Relaxed surfaces of La4Si3IrCu2ClH (P3m1)

Miller indices refer to the conventional cell with roughly a = 4.1 Å, c = 16.7 Å. A slab's termination, or an adsorbate's site, needn't be the most stable one. Unless it was free, the lattice is the bulk crystal's, which may come from another functional.

A (0001) slab (1 Cl, 2 Cu, 1 H, 1 Ir, 4 La and 3 Si atoms, net moment 0.7 μB), relaxed in PBEsol with the first 6 atoms held:
12
Lattice="4.121 0 0 -2.0605 3.5688 0 0 0 30.1847" pbc="T T F"
Cu 0 2.379 11.766
Si 2.06 1.19 11.938
La 0 0 14.005
Ir 2.06 1.19 16.179
Si 0 2.379 16.154
La 0 0 18.238
Cl 2.06 1.19 8.053
La 0 0 9.714
H 0 2.379 10.05
Cu 0 2.379 20.445
Si 2.06 1.19 20.527
La 0 0 22.36

A (0001) slab (1 Cl, 2 Cu, 1 H, 1 Ir, 4 La and 3 Si atoms), relaxed in PBEsol with the first 4 atoms held:
12
Lattice="4.121 0 0 -2.0605 3.5688 0 0 0 30.2131" pbc="T T F"
La 0 0 11.961
Ir 2.06 1.19 14.135
Si 0 2.379 14.109
La 0 0 16.194
H 0 2.379 6.957
La 0 0 7.813
Si 2.06 1.19 9.743
Cu 0 2.379 9.818
Si 2.06 1.19 18.431
Cu 0 2.379 18.408
La 0 0 20.417
Cl 2.06 1.19 22.141
